Relaxed structures: MnSi3 on amorphous Al2O3

The learned potential PET-MAD made the oxide and the electrode by melting and quenching. DFT then relaxed the atoms toward forces of 0.1 eV/Å.

A periodic stack of oxide and electrode (Al58Mn23O87Si67), relaxed in r2SCAN:
235
Lattice="10.5 0 0 0 10.5 0 0 0 28.6531" pbc="T T T"
O 8.457 2.199 0.24
O 0.392 6.496 0.215
Al 1.151 2.833 0.321
O 8.442 8.139 0.4
O 5.971 6.503 0.51
Al 7.916 9.906 0.456
Al 4.275 1.071 0.646
O 2.83 2.144 0.553
O 8.614 5.651 0.593
O 10.314 3.781 1.108
O 0.469 1.125 1.186
Al 4.664 5.553 1.251
Al 7.123 7.463 1.392
O 2.016 9.047 1.356
O 3.028 6.104 1.529
O 6.482 9.065 1.507
Al 10.041 5.44 1.707
O 8.114 0.321 1.998
Al 8.647 2.025 2.009
O 5.253 0.96 2.108
O 7.325 3.14 2.533
O 5.325 4.835 2.664
Al 6.423 10.223 2.816
Al 0.469 0.8 2.905
O 0.658 6.111 2.899
O 7.033 6.788 3.027
Al 1.743 9.152 3.002
Al 5.932 2.223 3.175
Al 7.196 4.876 3.189
Al 2.365 6.209 3.154
O 8.981 5.184 3.292
O 9.884 2.09 3.382
O 10.492 9.603 3.397
O 2.113 0.344 3.519
O 2.4 7.823 3.928
O 6.781 0.959 4.12
O 5.541 9.119 4.073
O 4.653 2.787 4.158
O 2.82 4.899 4.172
Al 4.647 4.604 4.419
Al 10.202 5.871 4.407
Al 6.163 7.478 4.39
O 6.614 4.475 4.808
O 4.874 6.394 4.91
Al 10.195 2.8 5.051
Al 10.128 9.177 5.102
Al 2.101 0.585 5.315
O 0.343 4.479 5.297
O 10.476 7.425 5.259
O 1.089 1.92 5.511
Al 4.831 9.758 5.643
O 3.817 0.74 5.748
Al 1.974 7.926 5.705
Al 7.437 0.992 5.773
O 8.618 2.462 5.781
O 1.263 9.565 5.812
O 8.751 9.983 5.838
Al 4.587 2.385 5.896
O 7.108 7.618 5.87
Al 2.18 4.547 5.971
Al 7.338 3.662 6.203
O 3.988 4.039 6.165
O 3.749 8.478 6.23
O 2.413 6.345 6.421
O 6.246 2.28 6.464
Al 4.145 6.747 6.473
O 6.306 10.157 6.469
Al 7.634 9.113 6.975
Al 7.104 6.463 7.243
O 7.75 4.915 7.265
O 5.332 6.48 7.757
O 8.01 7.752 8.087
Si 1.988 3.533 8.376
Si 2.788 1.331 8.979
Si 7.58 0.137 9.28
Si 5.174 0.912 9.341
Si 10.319 3.669 9.361
Si 4.973 6.433 9.499
Si 8.114 7.654 9.813
Si 3.288 4.807 9.976
Si 0.074 10.087 10.021
Si 9.214 1.677 10.078
Si 9.643 5.809 10.073
Si 4.461 9.248 10.257
Si 1.405 6.453 10.562
Si 2.144 8.672 10.688
Si 5.694 2.724 10.82
Mn 6.005 7.658 10.946
Si 1.921 0.831 11.228
Mn 8.499 9.436 11.201
Mn 4.226 0.828 11.578
Mn 7.39 1.152 11.632
Si 0.311 3.293 11.627
Mn 10.302 0.968 12.09
Mn 4.249 3.997 12.125
Si 8.944 4.855 12.128
Si 6.432 5.806 12.113
Si 6.152 9.711 12.112
Si 2.1 4.815 12.211
Si 4.126 6.566 12.235
Si 10.465 8.91 12.227
Si 7.865 7.704 12.429
Mn 6.931 3.716 12.549
Mn 1.847 7.508 12.758
Si 3.825 9.265 12.847
Si 8.821 2.557 12.964
Si 5.575 1.811 13.087
Si 3.189 2.23 13.101
Si 8.659 0.004 13.423
Mn 5.748 7.987 13.709
Si 1.302 1.255 13.897
Mn 8.153 5.991 13.985
Mn 5.257 5.462 14.05
Si 10.21 7.235 14.061
Mn 0.311 9.736 14.344
Si 1.528 5.454 14.44
Mn 7.21 1.609 14.496
Si 3.53 7.204 14.485
Si 4.013 3.794 14.789
Si 6.787 3.906 14.771
Si 9.842 4.294 14.81
Si 7.7 8.196 14.82
Si 2.5 9.485 14.829
Mn 9.897 1.813 14.859
Si 6.178 10.096 14.993
Mn 1.471 7.511 15.507
Mn 8.55 10.061 15.673
Si 5.522 6.86 15.838
Mn 3.244 5.506 16.071
Si 4.139 0.245 16.299
Si 5.802 2.214 16.32
Si 1.143 2.543 16.252
Si 8.068 5.23 16.358
Si 8.279 1.751 16.485
Si 0.06 9.097 16.53
Mn 3.486 2.523 16.693
Mn 5.682 4.611 16.687
Si 0.915 5.308 16.792
Si 8.688 7.641 16.972
Mn 10.366 0.786 17.188
Mn 9.636 3.564 17.161
Si 2.563 7.257 17.544
Mn 4.815 7.056 17.892
Mn 0.298 7.343 17.949
Si 7.968 10.076 17.885
Si 2.103 1.042 17.951
Si 7.319 3.437 18.031
Si 5.842 0.44 18.232
Si 3.517 5.018 18.272
Si 4.186 9.257 18.389
Si 6.955 7.893 18.532
Si 0.084 2.276 18.911
Si 5.934 5.419 18.857
Si 0.475 9.448 18.915
Si 3.769 2.83 18.994
Si 9.95 5.008 18.957
Si 1.545 5.883 19.357
Si 9.06 7.125 19.461
Si 9.3 0.432 19.616
Si 5.907 2.21 19.686
Si 2.53 10.121 19.925
Si 2.053 1.956 20.375
O 1.846 6.199 21.049
Al 6.211 5.59 21.184
O 9.351 7.385 21.224
O 5.959 1.915 21.408
O 6.412 7.275 21.802
O 4.753 4.707 21.877
Al 0.34 6.648 21.971
Al 3.241 5.611 22.054
O 7.219 4.572 22.279
Al 8.02 7.986 22.293
Al 6.456 0.451 22.505
O 7.581 9.641 22.486
Al 5.838 3.34 22.706
O 10.255 5.113 22.734
O 3.685 7.164 22.853
Al 5.208 8.043 22.918
O 4.968 9.858 23.017
Al 8.579 5.055 23.292
O 0.842 7.589 23.363
O 2.326 5.105 23.454
O 6.721 1.821 23.663
O 8.602 6.917 23.723
O 3.975 1.995 23.839
Al 3.939 0.218 24.188
Al 0.771 4.705 24.16
Al 2.344 6.852 24.246
O 5.958 7.284 24.339
O 5.522 3.996 24.388
O 8.77 3.791 24.452
O 2.231 0.494 24.8
Al 2.532 2.285 24.919
Al 7.879 2.379 24.896
O 0.99 3.112 24.897
Al 5.345 5.656 24.914
Al 10.02 7.375 24.882
Al 5.146 2.352 25.316
O 0.763 6.11 25.275
O 2.732 8.423 25.254
O 10.303 9.171 25.338
O 3.731 6.117 25.423
O 4.917 0.461 25.635
O 9.184 1.352 25.571
Al 1.493 9.63 25.635
O 7.377 9.424 25.839
Al 6.985 7.665 25.852
Al 8.947 10.127 26.116
O 6.704 2.367 26.189
Al 10.263 2.731 26.175
O 3.603 2.872 26.204
O 6.433 5.936 26.292
O 8.838 7.211 26.411
Al 3.836 7.55 26.385
O 5.378 8.274 26.737
Al 5.651 10.016 26.947
O 9.628 4.064 27.007
O 0.706 1.915 27.436
O 1.531 9.823 27.407
Al 6.138 5.311 27.855
O 2.896 7.409 27.851
O 9.33 10.191 27.86
O 6.777 0.313 28.047
Al 6.832 2.177 27.985
Al 3.611 3.3 27.955
Al 9.332 6.917 28.111
O 7.07 3.963 28.194
O 2.034 4.273 28.228
Al 0.367 0.382 28.254
O 5.095 2.268 28.33
O 4.485 4.825 28.284
O 4.157 10.095 28.303
Al 8.821 3.938 28.507
Al 2.738 9.077 28.499
Al 2.052 6 28.613

A periodic stack of oxide and electrode (Al58Mn23O87Si67), relaxed in r2SCAN:
235
Lattice="10.5 0 0 0 10.5 0 0 0 28.3805" pbc="T T T"
O 9.657 0.816 0.12
O 6.87 2.35 0.401
O 2.237 1.639 0.545
O 6.579 7.457 0.52
O 1.958 9.749 0.564
Al 1.907 7.878 0.676
Al 8.003 1.052 0.905
O 3.818 7.952 0.932
Al 0.117 9.912 0.921
O 4.842 3.552 1.2
Al 6.664 4.08 1.217
O 0.087 3.107 1.279
Al 1.19 4.611 1.392
O 1.97 6.307 1.533
O 0.279 8.219 1.603
Al 2.305 0.575 1.992
O 10.122 5.324 2.063
O 6.33 5.561 2.315
Al 6.865 7.225 2.297
O 0.587 0.335 2.512
O 8.333 0.615 2.527
O 7.716 3.631 2.547
Al 9.449 3.718 2.452
Al 4.143 8.354 2.617
Al 3.851 3.349 2.669
Al 10.171 6.975 2.675
O 2.362 4.301 2.826
O 5.861 8.54 3.022
O 3.313 1.717 3.109
O 8.464 7.359 3.067
O 3.309 9.811 3.107
Al 2.341 6.035 3.229
Al 9.712 0.875 3.54
O 3.784 6.92 3.62
O 9.777 2.692 3.872
Al 6.73 4.615 3.917
O 4.923 3.878 3.989
O 0.9 6.721 3.973
Al 3.808 0.541 4.344
O 8.641 5.204 4.605
O 5.588 0.523 4.723
Al 6.09 9.311 4.668
O 6.428 6.278 4.81
Al 8.159 6.948 4.882
O 9.57 0.161 5.183
O 7.153 3.246 5.157
Al 8.893 3.587 5.166
Al 4.752 6.738 5.158
O 7.557 8.697 5.273
Al 4.121 3.878 5.595
O 4.724 8.505 5.555
O 2.567 3.017 5.698
Al 0.752 6.89 5.774
Al 6.351 1.822 5.851
O 9.598 7.559 5.859
O 3.175 0.277 6.042
O 4.012 5.507 6.063
O 1.877 8.118 6.193
Al 8.961 9.189 6.3
O 9.905 2.867 6.436
O 0.824 5.273 6.364
O 4.837 2.496 6.537
Al 1.066 3.616 6.478
Al 9.332 1.203 6.644
Al 3.27 9.001 6.578
O 7.617 1.139 6.78
Al 3.199 1.805 7.073
O 10.049 10.354 7.578
O 1.614 2.531 7.817
Si 7.777 8.777 8.612
Si 3.743 7.737 8.714
Si 6.099 7.163 9.02
Si 10.084 10.237 9.27
Si 1.733 3.024 9.414
Si 6.081 4.953 9.712
Si 8.044 3.548 9.799
Si 3.207 9.877 9.829
Si 3.978 3.806 9.871
Si 0.661 8.083 9.935
Mn 3.435 1.618 10.178
Si 9.694 1.846 10.225
Si 1.921 5.466 10.16
Si 5.61 1.706 10.349
Si 7.135 10.148 10.414
Mn 0.018 4.037 10.562
Si 8.614 5.906 10.595
Mn 9.107 8.566 10.657
Mn 2.639 7.603 10.769
Si 5.016 8.264 10.845
Mn 1.09 10.123 11.083
Mn 7.529 1.832 11.405
Mn 0.18 6.349 11.424
Si 4.082 5.935 11.471
Si 1.669 1.987 11.57
Mn 6.385 6.302 11.664
Mn 5.217 10.35 11.875
Si 9.014 10.427 11.981
Si 8.792 3.664 12.085
Si 3.92 1.877 12.445
Si 6.361 3.877 12.387
Si 0.148 8.414 12.425
Si 2.985 9.662 12.378
Mn 10.145 1.874 12.522
Si 6.694 8.569 12.707
Si 0.789 4.349 12.799
Si 8.504 6.847 12.768
Si 3.224 4.408 13.02
Si 2.101 6.681 13.029
Mn 4.242 7.907 13.069
Si 1.072 0.274 13.363
Si 6.15 1.427 13.37
Mn 2.103 2.572 13.806
Si 5.501 5.878 13.771
Mn 8.747 8.916 13.846
Mn 7.9 2.842 14.025
Mn 10.452 6.628 14.034
Mn 4.915 3.299 14.128
Si 8.855 0.696 14.222
Si 4.917 9.826 14.219
Si 9.319 4.686 14.338
Si 0.606 8.756 14.831
Mn 2.626 10.03 14.868
Si 10.411 2.408 14.97
Si 3.772 1.51 15.191
Si 3.837 7.099 15.197
Si 6.916 9.145 15.248
Si 3.28 4.269 15.511
Si 7.081 4.423 15.532
Si 1.225 5.751 15.731
Mn 5.194 5.454 15.996
Si 9.433 6.126 16.233
Si 9.171 8.608 16.152
Si 1.412 1.033 16.267
Mn 9.123 3.796 16.409
Si 7.497 2.205 16.451
Mn 1.492 3.45 16.474
Si 5.271 3.142 16.622
Si 2.498 8.678 16.78
Si 6.497 7.379 16.869
Si 7.13 0.05 17.145
Mn 2.808 6.318 17.303
Si 3.334 2.202 17.579
Mn 0.328 5.327 17.98
Si 10.421 2.924 18.094
Mn 8.816 7.332 18.063
Si 0.675 7.681 18.119
Si 5.014 5.829 18.185
Si 8.579 4.935 18.265
Si 8.963 9.743 18.265
Si 0.361 0.569 18.45
Si 5.57 9.123 18.439
Si 2.296 4.11 18.536
Si 3.631 0.035 18.637
Si 3.49 7.633 19.061
Si 1.759 9.413 19.538
Si 7.037 5.95 19.648
Si 7.427 8.356 19.602
Si 1.863 5.944 19.863
Si 9.857 6.316 19.979
Al 3.294 0.522 21.178
O 4.566 1.813 21.32
O 7.629 8.566 21.291
O 1.902 9.743 21.269
O 7.453 0.945 21.5
O 9.921 3.36 21.77
O 4.524 4.426 21.831
O 9.879 0.679 21.857
O 2.163 1.849 21.889
Al 8.802 2.084 22.035
O 4.616 9.972 22.048
Al 8.512 9.957 22.016
Al 5.792 0.894 22.139
Al 3.601 3.031 22.219
Al 7.334 6.915 22.186
Al 0.615 10.095 22.421
Al 0.934 3.02 22.527
O 5.479 7.115 22.459
O 9.934 8.815 22.643
O 2.135 4.256 22.867
O 7.127 5.162 22.897
Al 5.356 5.391 22.895
Al 4.593 8.525 23.038
O 8.255 2.495 23.702
O 8.073 10.082 23.728
O 5.968 1.36 23.795
O 7.864 7.429 23.846
O 3.84 2.81 24.081
Al 8.055 4.228 24.062
O 3.11 8.508 24.066
O 1.028 10.395 24.142
O 0.59 2.617 24.299
Al 3.104 4.383 24.327
Al 9.127 8.635 24.264
O 5.491 8.862 24.536
O 4.633 5.314 24.563
Al 7.599 1.038 24.661
O 9.479 4.857 24.903
Al 1.629 8.912 24.928
Al 0.369 1.151 25.244
Al 4.94 1.883 25.187
O 0.128 8.022 25.172
Al 6.823 7.96 25.204
Al 0.393 3.986 25.392
O 7.169 4.269 25.623
O 1.97 4.823 25.62
Al 4.063 9.344 25.56
O 9.208 0.755 25.714
O 3.906 0.592 25.798
O 8.169 8.793 25.985
O 6.486 1.039 26.102
Al 5.515 4.964 26.135
O 6.403 6.662 26.372
O 2.455 9.285 26.425
O 4.907 3.257 26.607
O 1.305 1.374 26.703
Al 8.659 4.538 26.68
O 10.092 3.464 26.92
Al 10.403 7.539 26.874
O 5.102 8.904 27.013
Al 8.846 10.15 27.1
Al 2.461 5.475 27.243
O 9.166 6.314 27.165
O 4.2 5.934 27.301
Al 5.888 10.465 27.373
Al 2.706 0.433 27.47
O 1.482 6.972 27.495
Al 7.541 6.581 27.745
O 10.086 9.035 27.715
Al 4.938 7.45 28.014
Al 0.762 2.465 28.129
O 7.422 4.855 28.143
O 4.565 0.79 28.231
Al 5.14 2.456 28.207
O 1.832 4.174 28.196
O 7.403 10.226 28.222

A periodic stack of oxide and electrode (Al58Mn23O87Si67), relaxed in r2SCAN:
235
Lattice="10.5 0 0 0 10.5 0 0 0 28.582" pbc="T T T"
O 3.425 1.955 0.064
O 8.697 8.707 0.185
O 0.295 0.308 0.395
O 6.221 0.475 0.531
O 8.447 2.168 0.591
O 6.057 7.788 0.565
Al 6.927 9.296 0.582
Al 6.778 6.237 0.79
Al 9.73 7.473 0.91
Al 9.953 1.52 1.209
Al 3.728 6.415 1.389
O 5.296 5.416 1.544
Al 2.592 1.886 1.624
Al 2.195 9.087 1.591
O 8.361 6.604 1.72
Al 7.319 1.256 1.883
O 0.724 7.929 1.876
O 0.871 2.274 2.171
O 2.619 0.224 2.347
O 3.548 3.207 2.256
O 3.496 8.013 2.329
O 6.313 2.557 2.419
O 7.229 9.907 2.376
O 2.466 5.595 2.457
Al 5.265 3.885 2.601
O 9.083 1.177 2.745
Al 1.264 6.708 3.161
Al 8.494 6.257 3.419
Al 2.813 4.118 3.609
O 10.248 5.879 3.606
Al 10.427 1.726 3.698
O 7.456 4.962 3.916
Al 7.104 9.235 3.965
Al 2.598 0.588 4.111
O 4.489 4.599 4.074
O 8.319 7.882 4.223
Al 3.828 8.129 4.173
O 1.943 7.73 4.437
O 5.696 8.24 4.376
O 0.867 0.418 4.527
O 2.909 2.281 4.556
O 10.033 3.039 4.734
O 3.607 9.842 4.788
O 1.726 4.812 4.852
Al 10.44 4.752 5.059
O 7.117 0.05 5.34
Al 7.527 4.702 5.645
O 4.063 6.93 5.613
O 5.622 2.681 5.714
Al 4.586 5.228 5.689
O 9.035 5.755 5.872
Al 8.848 7.542 5.897
Al 3.937 2.479 6.048
Al 5.719 7.526 6.1
O 10.287 8.499 6.105
Al 0.435 10.189 6.147
Al 6.963 1.734 6.153
Al 1.49 7.79 6.177
O 6.185 5.715 6.263
O 8.073 3.119 6.391
Al 9.813 2.642 6.589
Al 3.633 9.993 6.613
O 9.939 0.934 6.738
O 3.544 4.149 6.652
Al 1.905 4.805 6.729
O 7.409 8.131 6.735
O 0.379 3.988 6.845
O 1.963 9.411 6.779
Al 6.74 9.746 6.934
O 3.63 1.127 7.022
O 5.114 9.084 6.958
O 1.593 6.417 7.13
O 6.965 0.777 7.766
Si 7.383 1.243 9.412
Si 9.563 1.956 9.481
Si 4.532 7.189 9.651
Si 4.732 4.782 9.812
Si 3.067 3.181 10.117
Si 7.014 6.603 10.059
Si 6.254 3.112 10.347
Si 1.973 7.271 10.44
Si 0.093 8.736 10.562
Mn 0.713 2.796 10.863
Si 0.783 5.22 11.071
Si 8.711 5.423 11.139
Si 8.357 8.119 11.101
Si 5.065 9.628 11.087
Si 0.048 0.544 11.215
Si 7.268 10.144 11.155
Si 2.493 1.283 11.378
Si 8.632 3.077 11.457
Si 4.904 1.48 11.591
Si 2.111 9.492 11.756
Si 5.375 6.17 11.91
Mn 3.755 7.927 11.998
Mn 4.634 3.907 12.09
Mn 10.157 6.939 12.164
Mn 2.054 3.508 12.317
Si 3.107 5.695 12.361
Si 6.906 4.346 12.76
Mn 7.451 6.632 12.796
Mn 0.135 9.511 12.995
Si 8.705 0.267 13.146
Si 5.811 8.338 13.11
Mn 6.176 0.308 13.233
Si 1.717 7.492 13.203
Si 10.395 3.08 13.258
Mn 3.602 1.753 13.439
Mn 1.116 5.121 13.515
Si 3.887 9.902 13.493
Mn 8.197 2.484 13.707
Si 9.269 5.656 13.848
Si 8.946 8.214 13.761
Si 1.492 0.6 13.921
Si 5.751 2.577 13.956
Si 3.414 4.112 14.173
Mn 1.616 2.715 14.873
Si 6.76 6.2 15.032
Mn 0.316 7.122 15.011
Mn 7.021 8.678 15.053
Si 9.96 1.661 15.223
Si 7.605 0.671 15.276
Mn 9.917 4.122 15.362
Si 5.31 10.295 15.395
Si 7.502 3.634 15.456
Si 1.284 9.203 15.516
Mn 3.066 0.241 15.555
Mn 9.542 9.816 15.605
Si 1.639 5.154 15.662
Si 4.483 5.578 15.744
Si 3.819 2.401 15.93
Si 8.688 7.315 16.049
Si 5.379 7.857 16.218
Mn 5.549 3.696 16.724
Si 6.086 1.476 16.948
Si 1.666 1.67 16.974
Mn 7.95 5.204 17.021
Si 1.763 7.285 17.14
Si 3.39 9.088 17.078
Si 10.255 5.721 17.198
Si 7.915 9.374 17.179
Si 9.485 3.184 17.406
Mn 1.208 3.879 17.418
Mn 10.248 8.114 17.543
Mn 3.986 7.012 17.712
Si 0.033 10.412 17.707
Si 5.892 5.739 17.83
Si 3.27 4.819 17.865
Si 7.243 3.216 18.237
Mn 3.499 2.539 18.373
Si 8.416 7.101 18.492
Si 2.772 0.279 18.551
Si 5.109 0.849 18.94
Si 10.063 1.665 19.183
Si 5.17 3.733 19.31
Si 6.831 9.617 19.307
Si 5.413 7.676 19.444
Si 8.52 4.961 19.452
Si 1.547 2.872 19.562
Si 0.457 4.927 19.568
Si 0.575 7.306 19.844
Si 3.044 7.202 20.147
Si 6.5 5.754 20.345
O 9.029 1.391 20.498
O 3.242 5.918 21.202
Al 8.501 10.035 21.193
O 10.209 9.677 21.634
Al 8.234 2.236 21.838
O 6.683 5.996 22.026
O 2.733 10.307 22.015
O 6.965 3.441 22.093
Al 9.873 7.777 22.107
O 8.174 8.437 22.126
Al 3.68 8.78 22.063
O 4.963 1.364 22.211
O 5.504 9.095 22.194
O 1.319 1.817 22.306
Al 0.999 0.032 22.386
O 7.644 0.645 22.395
O 3.613 3.395 22.371
Al 3.161 1.566 22.48
Al 6.631 7.732 22.534
Al 5.345 3.046 22.608
Al 2.98 5.038 22.649
O 9.323 3.332 22.689
O 9.348 6.044 22.727
Al 6.02 0.138 22.861
Al 8.039 4.809 22.874
Al 0.517 3.174 23.086
O 1.274 4.803 23.2
O 3.442 7.981 23.578
O 0.311 7.72 23.8
Al 0.118 5.97 23.966
O 3.898 5.438 24.13
O 0.726 10.333 24.113
O 3.153 1.354 24.298
O 6.239 7.53 24.254
O 5.49 3.025 24.376
O 5.73 0.194 24.573
O 7.638 4.987 24.551
Al 4.458 7.132 24.727
O 0.634 2.628 24.773
Al 1.622 1.006 25.105
Al 0.896 8.771 25.137
Al 4.66 1.642 25.217
Al 4.763 4.376 25.303
Al 6.977 6.337 25.354
O 10.384 5.345 25.611
O 5.417 5.841 26.006
Al 0.223 3.641 26.141
Al 5.606 9.729 26.064
O 2.114 9.808 26.055
O 3.84 3.137 26.167
O 1.758 7.315 26.201
O 4.466 8.356 26.155
O 8.294 7.032 26.358
O 10.221 9.291 26.512
O 4.742 0.647 26.733
O 1.399 1.556 26.845
Al 2.947 8.373 27.042
Al 8.623 8.7 26.982
O 7.067 9.47 26.963
O 9.237 3.703 27.061
Al 9.109 5.573 27.071
Al 2.616 2.783 27.313
O 1.563 4.227 27.284
Al 1.514 6.06 27.461
Al 1.043 10.305 27.51
O 6.188 2.875 27.663
Al 7.774 3.365 28.046
Al 5.219 1.55 28.161
O 7.662 5.178 28.229
O 10.357 6.365 28.191
O 2.945 6.649 28.383
O 2.324 9.289 28.445

A periodic stack of oxide and electrode (Al58Mn23O87Si67), relaxed in r2SCAN:
235
Lattice="10.5 0 0 0 10.5 0 0 0 27.7933" pbc="T T T"
O 7.663 2.825 0.136
O 8.586 5.435 0.08
O 7.996 0.041 0.397
Al 4.537 4.894 0.388
O 4.977 3.121 0.594
O 5.587 6.232 0.703
Al 7.37 6.676 0.651
O 2.817 4.973 0.882
O 4.215 0.44 1.101
Al 1.789 7.196 1.135
O 3.425 8.17 1.102
O 0.312 6.003 1.241
Al 2.593 9.807 1.236
Al 0.47 1.703 1.404
Al 6.534 2.996 1.515
O 6.812 8.221 1.536
Al 5.049 7.775 1.81
O 1.06 8.761 1.801
O 1.293 3.124 1.895
O 1.835 0.724 2.035
Al 8.087 0.473 2.076
O 6.582 1.393 2.336
O 8.083 6.392 2.377
O 9.587 1.384 2.471
Al 1.847 4.732 2.468
Al 5.092 0.443 2.614
O 6.485 4.252 2.654
Al 9.793 5.951 2.703
O 2.243 6.465 2.778
Al 7.871 8.143 3.025
Al 2.492 2.119 3.084
O 5.067 9.248 3.075
O 4.902 6.696 3.335
O 8.111 9.831 3.331
O 3.094 3.798 3.441
Al 0.596 8.702 3.525
O 4.078 1.365 3.704
O 0.314 4.87 3.675
O 9.727 7.49 3.742
Al 6.353 5.604 3.76
Al 10.159 1.165 4.151
Al 3.215 6.986 4.202
O 2.118 8.45 4.335
O 1.282 1.823 4.357
O 7.085 7.718 4.598
O 10.444 9.98 4.588
Al 5.585 8.736 4.734
O 7.84 5.349 4.927
Al 3.759 4.209 5.037
O 8.863 1.855 5.174
O 5.438 4.738 5.167
O 2.607 5.562 5.291
O 5.869 10.41 5.347
Al 0.873 4.915 5.386
Al 8.804 6.888 5.38
Al 4.553 1.317 5.468
Al 7.361 0.877 5.607
O 4.158 8.089 5.559
Al 6.96 3.949 5.722
O 6.251 2.275 5.752
Al 2.707 9.122 5.878
O 3.457 2.744 5.979
O 3.078 0.337 6.068
Al 1.842 1.827 6.068
O 10.314 6.067 6.138
O 0.695 3.402 6.33
Al 10.21 9.762 6.394
O 9.3 8.178 6.517
O 0.34 0.979 6.751
Al 9.708 2.459 6.783
O 1.253 8.756 6.829
O 8.342 10.497 6.826
O 8.248 3.725 7.002
Al 0.248 7.325 7.378
Si 8.361 0.041 8.501
Si 8.03 3.908 8.691
Si 2.112 5.692 8.736
Si 6.053 5.423 9.254
Si 9.915 8.739 9.438
Si 4.275 0.364 9.477
Si 6.153 1.873 9.605
Si 7.409 8.636 9.622
Si 2.144 1.439 9.715
Mn 8.382 1.904 9.712
Si 9.437 5.844 9.795
Si 4.059 6.558 9.858
Si 10.445 0.618 9.967
Si 2.399 3.749 10.114
Si 4.789 3.646 10.335
Si 3.848 8.831 10.573
Si 9.431 3.732 10.882
Si 1.253 5.932 10.934
Si 7.319 6.615 10.976
Si 1.57 8.299 11.017
Si 8.247 0.055 11.09
Si 4.414 1.26 11.691
Mn 5.421 5.443 11.653
Si 9.518 7.266 11.741
Mn 10.105 9.497 11.7
Mn 10.099 1.832 11.932
Si 7.747 2.219 11.921
Si 1.931 2.039 12.02
Si 5.472 7.83 12.117
Mn 7.596 8.63 12.173
Si 7.462 4.49 12.398
Mn 1.678 4.271 12.546
Si 3.298 5.943 12.498
Si 6.207 0.057 12.637
Si 4.109 3.601 12.704
Si 3.68 9.307 13.149
Si 0.252 6.088 13.321
Si 1.175 8.664 13.275
Mn 8.329 0.458 13.426
Si 9.773 3.465 13.508
Si 0.147 0.322 13.642
Si 7.185 7.056 14.03
Si 9.128 8.701 13.956
Si 3.252 1.339 14.139
Si 5.746 4.936 14.092
Mn 4.635 7.018 14.055
Mn 1.186 2.263 14.219
Si 7.148 2.42 14.387
Mn 6.122 9.211 14.377
Mn 8.113 4.708 14.578
Mn 4.88 2.784 14.883
Si 2.767 3.855 14.946
Mn 2.017 10.045 14.912
Si 2.672 6.337 15.109
Mn 0.609 7.489 15.136
Mn 0.359 4.755 15.158
Si 5.266 0.624 15.418
Si 3.994 8.785 15.396
Mn 9.275 2.172 15.49
Si 9.097 6.508 15.514
Si 7.653 0.166 15.645
Mn 9.797 9.84 15.801
Si 5.752 7.276 16.125
Si 0.658 0.961 16.222
Si 6.58 3.988 16.196
Mn 7.863 8.384 16.172
Mn 4.552 5.222 16.291
Mn 2.701 1.801 16.43
Si 1.006 3.204 16.574
Si 9.13 4.225 16.654
Si 1.147 8.926 16.878
Mn 6.713 1.791 17.013
Si 4.604 2.912 17.147
Si 0.76 6.232 17.059
Mn 5.475 9.486 17.082
Mn 7.516 5.832 17.158
Si 3.141 10.17 17.176
Si 9.046 2.015 17.79
Si 2.974 6.155 17.781
Si 9.377 8.99 18.012
Si 7.038 7.868 18.238
Si 7.567 10.485 18.237
Si 5.66 5.769 18.43
Si 9.292 6.515 18.413
Si 5.221 0.854 18.548
Si 4.434 7.894 18.526
Si 7.607 3.789 18.563
Si 3.02 2.004 18.826
Si 3.918 4.352 18.893
Si 5.878 9.309 19.748
O 9.425 5.895 19.984
O 10.41 0.309 20.762
Al 8.788 4.339 20.869
O 7.632 1.452 21.279
O 1.044 7.952 21.273
Al 1.086 9.735 21.338
O 2.762 10.37 21.297
O 9.98 3.093 21.406
Al 10.029 6.915 21.382
Al 9.32 1.34 21.556
Al 3.344 1.489 21.692
O 4.798 2.63 21.727
O 7.267 4.096 21.75
O 0.887 5.59 21.799
O 8.888 8.143 21.817
Al 6.536 2.501 22.06
O 6.18 7.013 22.102
O 2.401 2.985 22.169
Al 0.883 3.865 22.213
Al 2.011 6.859 22.444
O 9.031 5.578 22.494
Al 3.956 3.93 22.727
O 3.338 5.594 22.669
O 3.437 8.005 22.695
Al 7.136 5.572 22.78
Al 7.455 8.154 22.751
Al 4.687 6.755 23.098
O 1.215 9.91 23.146
Al 3.01 9.643 23.211
O 3.835 0.711 23.357
O 9.241 0.835 23.381
O 5.574 4.864 23.369
O 6.861 9.546 23.523
O 6.44 1.845 23.795
O 0.392 4.122 23.9
Al 10.101 5.755 24.003
Al 7.592 0.487 24.059
O 7.638 6.855 24.073
O 0.918 7.051 24.083
Al 0.171 0.252 24.223
O 4.1 3.313 24.434
Al 4.767 1.698 24.454
O 5.018 6.701 24.908
O 2.944 9.034 25.015
O 0.851 1.67 25.111
Al 4.969 4.818 25.123
Al 0.078 3.27 25.383
Al 6.71 6.799 25.543
Al 1.343 8.205 25.487
O 9.444 5.504 25.611
O 0.379 9.74 25.669
O 7.823 0.274 25.824
O 8.935 2.85 25.86
O 6.599 4.969 25.983
O 4.537 1.002 26.067
Al 3.956 9.739 26.281
O 3.877 4.695 26.534
Al 1.222 0.725 26.598
Al 8.091 4.241 26.645
O 0.753 4.256 26.747
O 5.453 9.158 26.823
O 7.55 7.684 26.853
Al 8.546 1.443 27.045
O 1.133 7.186 26.999
Al 7.141 9.468 26.995
Al 2.373 3.985 27.238
Al 10.33 5.821 27.208
O 2.465 2.224 27.28
O 2.446 10.109 27.271
O 10.348 1.281 27.618
Al 4.106 1.705 27.658
